Relaxed structures from a DFT study of C on Si's site at the perfect screw dislocation in Si (Fd-3m)

They can include metastable forms and reference structures, such as a clean host or a free molecule. Learned potentials proposed many of the starting structures, and made any amorphous part.

The defect in the dipole's cell (CSi575, charge -2), relaxed in r2SCAN:
576
Lattice="20.3435 -18.8596 1.9249 19.8426 18.8596 -1.9245 0 0 15.3992" pbc="T T T"
Si 28.888 9.805 -0.955
Si 13.282 8.97 -0.692
Si 26.655 9.057 -0.731
Si 13.277 6.614 -0.627
Si 15.503 9.774 -0.555
Si 24.414 13.003 -0.576
Si 17.762 5.877 -0.464
Si 24.451 5.869 -0.506
Si 19.982 6.681 -0.453
Si 19.973 9.037 -0.495
Si 22.198 9.835 -0.536
Si 15.502 12.132 -0.522
Si 22.192 12.195 -0.486
Si 17.721 12.933 -0.447
Si 17.793 3.523 -0.322
Si 24.477 3.49 -0.347
Si 17.7 15.289 -0.314
Si 19.913 16.102 -0.292
Si 15.745 0.365 -0.026
Si 22.384 0.426 -0.024
Si 39.053 0.383 0.012
Si 19.846 18.454 -0.043
Si 13.578 -0.452 0.051
Si 5.594 0.441 0.082
Si 26.508 -0.251 0.262
Si 28.722 0.542 0.297
Si 24.65 -3.506 0.392
Si 13.51 -2.812 0.363
Si 5.483 2.786 0.363
Si 34.518 3.474 0.391
Si 32.297 2.652 0.516
Si 11.323 -3.702 0.647
Si 26.838 -2.626 0.58
Si 7.716 3.51 0.613
Si 11.307 -6.022 0.72
Si 7.708 5.886 0.705
Si 29.133 -6.653 0.839
Si 29.984 6.626 0.848
Si 30.005 8.996 0.921
Si 9.056 -6.694 1.045
Si 9.923 6.659 1.049
Si 9.921 9.024 0.969
Si 31.352 -5.894 1.183
Si 27.724 5.925 1.17
Si 12.158 9.767 1.189
Si 25.546 9.841 1.238
Si 31.343 -3.519 1.28
Si 12.204 2.682 1.349
Si 27.678 3.58 1.25
Si 14.407 5.849 1.344
Si 25.546 12.206 1.3
Si 6.766 -2.667 1.378
Si 16.631 6.647 1.436
Si 23.327 6.689 1.402
Si 16.625 9.003 1.387
Si 23.322 9.05 1.371
Si 18.847 9.805 1.429
Si 14.378 12.915 1.39
Si 4.547 -3.492 1.5
Si 33.576 -2.8 1.529
Si 14.425 3.49 1.491
Si 21.104 5.897 1.478
Si 18.839 12.161 1.473
Si 21.059 12.962 1.463
Si 10.29 -0.55 1.607
Si 25.54 2.461 1.569
Si 18.919 2.736 1.634
Si 21.132 3.542 1.61
Si 21.03 15.318 1.604
Si 33.444 -0.456 1.811
C 25.513 0.455 1.802
Si 23.683 -0.247 1.895
Si 2.194 0.415 1.909
Si 12.41 0.357 1.885
Si 19.006 0.387 1.902
Si 35.677 0.36 1.911
Si 16.796 -0.431 1.954
Si 6.675 -0.341 2.03
Si 19.151 -16.124 2.184
Si 21.363 -15.307 2.206
Si 21.332 -3.478 2.204
Si 16.838 -2.784 2.188
Si 23.559 -2.634 2.243
Si 21.344 -12.951 2.336
Si 19.114 -6.674 2.34
Si 21.339 -5.849 2.349
Si 14.624 -3.592 2.294
Si 35.646 2.704 2.267
Si 4.357 3.575 2.289
Si 16.881 -12.213 2.376
Si 23.562 -12.147 2.412
Si 16.883 -9.851 2.427
Si 23.564 -9.789 2.443
Si 19.108 -9.038 2.383
Si 14.631 -5.949 2.423
Si 14.656 -13.021 2.466
Si 25.789 -6.63 2.513
Si 10.158 -2.774 2.516
Si 12.4 -9.106 2.624
Si 25.784 -8.984 2.579
Si 12.413 -6.752 2.632
Si 28.02 -3.489 2.582
Si 31.149 3.487 2.558
Si 28.019 -5.856 2.71
Si 8.814 2.866 2.659
Si 31.148 5.847 2.699
Si 28.76 0.574 2.777
Si 8.711 0.558 2.934
Si 28.89 9.816 2.898
Si 7.935 -5.871 3.034
Si 11.056 5.855 3.043
Si 32.504 -6.741 3.105
Si 28.905 2.868 3.082
Si 26.661 6.692 3.149
Si 26.662 9.053 3.139
Si 7.948 -3.501 3.155
Si 30.229 -2.773 3.226
Si 11.062 3.487 3.185
Si 13.281 6.639 3.228
Si 13.275 9.002 3.164
Si 24.457 5.865 3.293
Si 15.503 9.783 3.296
Si 22.195 9.827 3.309
Si 15.496 12.139 3.327
Si 24.411 12.993 3.263
Si 34.708 -3.589 3.445
Si 26.585 -0.19 3.425
Si 24.466 3.489 3.425
Si 17.756 5.869 3.383
Si 19.977 6.674 3.392
Si 19.971 9.03 3.351
Si 22.19 12.187 3.361
Si 17.716 12.941 3.404
Si 36.922 -2.784 3.55
Si 3.397 -2.721 3.482
Si 15.565 2.7 3.472
Si 17.782 3.513 3.521
Si 17.692 15.297 3.538
Si 22.238 2.762 3.564
Si 19.906 16.105 3.562
Si 3.24 -0.38 3.824
Si 20.172 -0.398 3.819
Si 36.862 -0.431 3.782
Si 15.62 0.357 3.829
Si 22.389 0.418 3.764
Si 39.073 0.384 3.835
Si 19.825 18.456 3.831
Si 13.392 -0.458 3.932
Si 5.407 0.437 3.902
Si 32.447 0.353 3.855
Si 22.49 -16.094 4.105
Si 18.023 -15.345 4.142
Si 17.967 -3.562 4.123
Si 20.181 -2.744 4.097
Si 30.312 -0.551 4.137
Si 24.641 -3.477 4.222
Si 13.496 -2.803 4.212
Si 5.469 2.796 4.215
Si 18.003 -12.988 4.28
Si 24.684 -12.931 4.339
Si 20.224 -12.177 4.27
Si 20.223 -9.818 4.31
Si 15.763 -6.723 4.333
Si 22.446 -6.648 4.298
Si 17.983 -5.917 4.256
Si 26.809 -2.56 4.287
Si 34.508 3.485 4.252
Si 13.535 -12.239 4.436
Si 15.759 -9.079 4.366
Si 22.445 -9.01 4.351
Si 24.667 -5.84 4.393
Si 32.284 2.679 4.394
Si 26.908 -12.15 4.509
Si 13.539 -9.887 4.502
Si 26.909 -9.794 4.52
Si 11.263 -3.529 4.462
Si 7.656 3.683 4.499
Si 11.267 -5.906 4.556
Si 7.668 6.004 4.571
Si 29.142 -6.681 4.693
Si 30.017 6.65 4.69
Si 29.137 -9.039 4.768
Si 9.926 9.031 4.823
Si 30.019 9.013 4.765
Si 9.051 -6.677 4.9
Si 9.92 6.671 4.897
Si 31.394 -6.017 5.016
Si 27.802 5.878 5.034
Si 31.404 -3.697 5.089
Si 27.803 3.504 5.128
Si 12.156 9.782 5.067
Si 25.533 9.858 5.081
Si 6.775 -2.699 5.197
Si 12.213 2.653 5.228
Si 14.406 5.836 5.191
Si 23.329 6.666 5.23
Si 16.625 9.001 5.235
Si 23.322 9.034 5.208
Si 25.533 12.215 5.15
Si 14.38 12.915 5.25
Si 4.553 -3.508 5.337
Si 14.433 3.473 5.344
Si 21.099 5.9 5.324
Si 16.63 6.642 5.285
Si 18.849 9.804 5.276
Si 18.843 12.162 5.318
Si 21.065 12.967 5.309
Si 33.591 -2.813 5.375
Si 25.568 2.786 5.387
Si 21.041 15.325 5.449
Si 8.694 0.532 5.458
Si 18.907 2.736 5.479
Si 21.114 3.549 5.461
Si 25.668 0.446 5.562
Si 33.638 -0.454 5.68
Si 6.573 -0.374 5.736
Si 16.813 -0.431 5.745
Si 23.456 -0.365 5.747
Si 19.016 0.385 5.702
Si 2.191 0.414 5.807
Si 35.809 0.361 5.762
Si 12.309 0.326 5.878
Si 19.159 -16.125 6.028
Si 16.838 -2.78 6.024
Si 21.372 -15.313 6.051
Si 14.626 -3.59 6.136
Si 21.298 -3.525 6.059
Si 23.512 -2.708 6.099
Si 35.667 2.702 6.108
Si 4.354 3.576 6.145
Si 21.35 -12.956 6.184
Si 16.877 -12.213 6.229
Si 19.099 -9.048 6.235
Si 19.098 -6.691 6.192
Si 21.317 -5.881 6.2
Si 14.654 -13.017 6.326
Si 23.569 -12.15 6.26
Si 16.877 -9.854 6.278
Si 23.566 -9.793 6.29
Si 14.637 -5.945 6.262
Si 12.407 -9.088 6.446
Si 25.793 -9.008 6.421
Si 12.413 -6.73 6.433
Si 25.79 -6.644 6.354
Si 27.987 -3.458 6.36
Si 8.821 2.755 6.367
Si 31.117 3.483 6.437
Si 28.005 -5.836 6.532
Si 10.166 -2.882 6.508
Si 31.133 5.852 6.558
Si 30.348 -0.574 6.662
Si 28.892 9.814 6.744
Si 10.275 -0.575 6.784
Si 7.919 -5.869 6.891
Si 30.241 -2.879 6.925
Si 11.04 5.852 6.888
Si 32.499 -6.722 7.003
Si 7.916 -3.502 7.033
Si 11.03 3.482 7.009
Si 26.653 6.721 6.957
Si 13.282 8.97 7.009
Si 26.658 9.07 6.965
Si 28.908 2.757 7.077
Si 13.278 6.614 7.074
Si 15.503 9.774 7.146
Si 24.416 13.001 7.121
Si 17.764 5.875 7.233
Si 24.438 5.922 7.167
Si 19.984 6.681 7.243
Si 19.975 9.037 7.202
Si 22.202 9.826 7.152
Si 15.501 12.132 7.178
Si 22.194 12.189 7.208
Si 34.706 -3.592 7.3
Si 3.416 -2.722 7.324
Si 15.581 2.707 7.33
Si 24.445 3.571 7.305
Si 17.721 12.934 7.253
Si 36.917 -2.783 7.41
Si 22.234 2.768 7.401
Si 17.791 3.521 7.375
Si 17.699 15.289 7.385
Si 19.913 16.101 7.408
Si 32.386 0.324 7.561
Si 22.292 0.417 7.63
Si 13.585 -0.45 7.744
Si 3.367 -0.378 7.682
Si 20.089 -0.401 7.68
Si 26.659 -0.369 7.652
Si 36.858 -0.433 7.679
Si 15.755 0.365 7.662
Si 39.052 0.384 7.709
Si 19.843 18.453 7.658
Si 5.593 0.442 7.782
Si 20.162 -2.75 7.947
Si 22.484 -16.091 7.966
Si 18.035 -15.34 7.987
Si 17.951 -3.562 7.973
Si 28.771 0.534 7.983
Si 18.009 -12.985 8.127
Si 20.228 -12.178 8.116
Si 22.44 -6.66 8.148
Si 17.97 -5.919 8.107
Si 24.645 -3.499 8.083
Si 13.513 -2.809 8.06
Si 5.483 2.787 8.063
Si 34.519 3.472 8.09
Si 24.686 -12.927 8.198
Si 20.222 -9.822 8.158
Si 15.752 -9.08 8.218
Si 22.443 -9.017 8.2
Si 15.751 -6.723 8.185
Si 24.661 -5.857 8.237
Si 26.863 -2.685 8.219
Si 32.3 2.649 8.213
Si 13.522 -12.229 8.29
Si 11.326 -3.698 8.346
Si 7.716 3.511 8.313
Si 26.903 -12.127 8.406
Si 13.524 -9.865 8.351
Si 26.907 -9.774 8.396
Si 11.311 -6.018 8.419
Si 7.708 5.888 8.405
Si 29.136 -6.651 8.53
Si 30.014 6.67 8.548
Si 29.14 -9.02 8.614
Si 30.022 9.029 8.622
Si 9.058 -6.687 8.743
Si 9.917 9.035 8.672
Si 9.92 6.665 8.751
Si 31.354 -5.894 8.881
Si 27.746 3.684 8.945
Si 27.762 6.003 8.871
Si 12.157 9.768 8.89
Si 25.548 9.845 8.938
Si 31.346 -3.519 8.972
Si 14.41 5.847 9.044
Si 25.548 12.21 9
Si 6.767 -2.668 9.076
Si 12.206 2.682 9.05
Si 16.635 6.645 9.135
Si 23.322 6.705 9.102
Si 16.627 9.002 9.086
Si 23.32 9.06 9.07
Si 18.849 9.805 9.128
Si 14.376 12.915 9.091
Si 4.548 -3.493 9.198
Si 33.58 -2.802 9.226
Si 25.562 2.794 9.231
Si 14.427 3.488 9.192
Si 21.102 5.904 9.178
Si 18.84 12.16 9.172
Si 21.062 12.955 9.161
Si 10.298 -0.549 9.308
Si 18.913 2.737 9.335
Si 21.123 3.549 9.312
Si 21.032 15.313 9.303
Si 33.464 -0.459 9.509
Si 25.506 0.437 9.527
Si 23.342 -0.379 9.609
Si 2.192 0.415 9.609
Si 12.421 0.357 9.585
Si 18.994 0.388 9.601
Si 35.689 0.36 9.61
Si 16.79 -0.429 9.653
Si 6.677 -0.341 9.729
Si 19.152 -16.123 9.884
Si 21.363 -15.306 9.905
Si 21.283 -3.538 9.906
Si 16.84 -2.782 9.887
Si 23.493 -2.721 9.947
Si 21.344 -12.95 10.036
Si 19.091 -6.699 10.039
Si 21.309 -5.891 10.049
Si 14.627 -3.587 9.993
Si 35.649 2.704 9.967
Si 4.357 3.576 9.989
Si 16.878 -12.219 10.076
Si 23.563 -12.146 10.111
Si 16.875 -9.861 10.126
Si 23.564 -9.788 10.142
Si 19.097 -9.055 10.083
Si 14.636 -5.942 10.122
Si 14.654 -13.025 10.166
Si 25.789 -6.622 10.211
Si 10.162 -2.772 10.216
Si 12.414 -9.088 10.324
Si 25.784 -8.979 10.277
Si 12.42 -6.739 10.331
Si 28.033 -3.481 10.274
Si 31.149 3.481 10.258
Si 28.022 -5.849 10.4
Si 8.814 2.867 10.358
Si 31.149 5.846 10.399
Si 28.783 0.561 10.51
Si 8.713 0.558 10.632
Si 28.894 9.827 10.6
Si 7.937 -5.868 10.734
Si 11.057 5.856 10.742
Si 32.502 -6.74 10.806
Si 28.9 2.866 10.785
Si 26.664 9.068 10.844
Si 7.95 -3.498 10.855
Si 30.242 -2.766 10.92
Si 11.062 3.488 10.884
Si 13.282 6.639 10.928
Si 26.66 6.711 10.856
Si 13.275 9.003 10.864
Si 24.437 5.926 11.026
Si 15.504 9.782 10.995
Si 22.198 9.824 11.017
Si 15.496 12.139 11.027
Si 24.412 12.992 10.964
Si 34.708 -3.589 11.146
Si 17.758 5.869 11.085
Si 19.978 6.677 11.094
Si 19.971 9.032 11.052
Si 22.191 12.184 11.064
Si 17.716 12.94 11.104
Si 3.397 -2.723 11.181
Si 15.568 2.699 11.175
Si 17.783 3.512 11.226
Si 24.45 3.575 11.156
Si 17.692 15.297 11.239
Si 36.921 -2.785 11.251
Si 22.241 2.769 11.256
Si 19.906 16.103 11.261
Si 3.24 -0.381 11.523
Si 36.861 -0.431 11.488
Si 26.754 -0.327 11.451
Si 15.63 0.358 11.538
Si 22.297 0.42 11.521
Si 39.072 0.383 11.538
Si 19.826 18.454 11.532
Si 13.4 -0.457 11.636
Si 20.11 -0.4 11.555
Si 5.407 0.436 11.601
Si 32.484 0.354 11.558
Si 22.49 -16.094 11.805
Si 18.025 -15.346 11.842
Si 17.959 -3.567 11.827
Si 20.17 -2.751 11.804
Si 30.361 -0.545 11.834
Si 24.636 -3.482 11.936
Si 13.5 -2.802 11.913
Si 5.469 2.795 11.914
Si 18.003 -12.989 11.981
Si 24.684 -12.929 12.039
Si 20.224 -12.179 11.971
Si 20.22 -9.822 12.011
Si 15.759 -6.725 12.035
Si 22.439 -6.656 11.999
Si 17.977 -5.922 11.959
Si 34.512 3.487 11.953
Si 13.536 -12.241 12.137
Si 15.758 -9.082 12.067
Si 22.443 -9.015 12.052
Si 24.66 -5.845 12.092
Si 26.851 -2.652 12.056
Si 32.29 2.677 12.094
Si 26.908 -12.146 12.209
Si 13.538 -9.888 12.203
Si 26.909 -9.79 12.219
Si 11.266 -3.525 12.163
Si 7.656 3.684 12.197
Si 11.271 -5.901 12.257
Si 7.668 6.004 12.269
Si 29.132 -6.653 12.404
Si 30.015 6.647 12.389
Si 29.131 -9.02 12.471
Si 9.924 9.036 12.521
Si 30.019 9.011 12.465
Si 9.054 -6.669 12.602
Si 9.919 6.675 12.594
Si 31.393 -6.013 12.718
Si 27.799 5.875 12.734
Si 31.404 -3.694 12.789
Si 27.798 3.501 12.831
Si 12.155 9.783 12.766
Si 25.532 9.86 12.79
Si 6.776 -2.7 12.897
Si 12.213 2.651 12.927
Si 14.407 5.836 12.89
Si 16.626 9.001 12.934
Si 23.319 9.041 12.931
Si 25.533 12.216 12.854
Si 4.554 -3.509 13.038
Si 14.433 3.472 13.045
Si 21.098 5.904 13.028
Si 16.631 6.642 12.986
Si 23.326 6.676 12.972
Si 18.849 9.805 12.977
Si 18.843 12.162 13.018
Si 14.379 12.915 12.95
Si 21.066 12.967 13.01
Si 33.59 -2.812 13.078
Si 25.564 2.782 13.085
Si 21.041 15.324 13.149
Si 8.694 0.532 13.155
Si 18.914 2.736 13.184
Si 21.121 3.553 13.159
Si 33.637 -0.455 13.398
Si 6.574 -0.375 13.435
Si 25.672 0.453 13.44
Si 16.814 -0.43 13.471
Si 23.461 -0.367 13.452
Si 2.192 0.413 13.507
Si 19.016 0.388 13.451
Si 35.808 0.36 13.473
Si 12.309 0.325 13.579
Si 19.159 -16.125 13.729
Si 16.839 -2.781 13.731
Si 21.372 -15.313 13.752
Si 14.626 -3.591 13.839
Si 21.297 -3.526 13.763
Si 23.512 -2.71 13.812
Si 35.667 2.702 13.81
Si 4.354 3.575 13.845
Si 21.35 -12.956 13.885
Si 16.879 -12.212 13.93
Si 19.099 -9.048 13.936
Si 19.097 -6.691 13.894
Si 21.316 -5.882 13.902
Si 14.656 -13.016 14.027
Si 23.569 -12.151 13.961
Si 16.877 -9.854 13.979
Si 23.565 -9.793 13.992
Si 14.638 -5.946 13.965
Si 12.407 -9.09 14.147
Si 25.792 -9.009 14.122
Si 12.413 -6.732 14.135
Si 25.785 -6.646 14.056
Si 27.982 -3.435 14.125
Si 8.821 2.755 14.065
Si 31.113 3.476 14.135
Si 10.166 -2.882 14.208
Si 27.992 -5.82 14.26
Si 31.128 5.843 14.257
Si 30.304 -0.575 14.358
Si 10.274 -0.575 14.483
Si 7.919 -5.868 14.594
Si 30.248 -2.879 14.631
Si 11.04 5.85 14.584
Si 32.497 -6.721 14.704
Si 7.916 -3.501 14.735
Si 11.03 3.481 14.706
Si 26.647 6.705 14.662
Si 28.902 2.748 14.775
Si 34.704 -3.591 15.003
Si 3.416 -2.723 15.024
Si 15.582 2.707 15.031
Si 36.915 -2.783 15.111
Si 22.244 2.765 15.094
Si 32.353 0.326 15.265
Si 3.368 -0.378 15.381
Si 20.154 -0.394 15.415
Si 36.859 -0.434 15.385
Si 22.485 -16.093 15.666
Si 18.035 -15.339 15.688
Si 17.959 -3.557 15.677
Si 20.174 -2.742 15.654
Si 18.01 -12.984 15.828
Si 20.228 -12.177 15.817
Si 22.441 -6.657 15.849
Si 17.976 -5.914 15.809
Si 24.686 -12.929 15.898
Si 20.224 -9.82 15.859
Si 15.752 -9.08 15.919
Si 22.443 -9.015 15.902
Si 15.754 -6.722 15.888
Si 24.662 -5.862 15.941
Si 13.518 -12.232 15.991
Si 26.903 -12.129 16.106
Si 13.523 -9.868 16.052
Si 26.907 -9.777 16.096
Si 29.139 -9.021 16.316
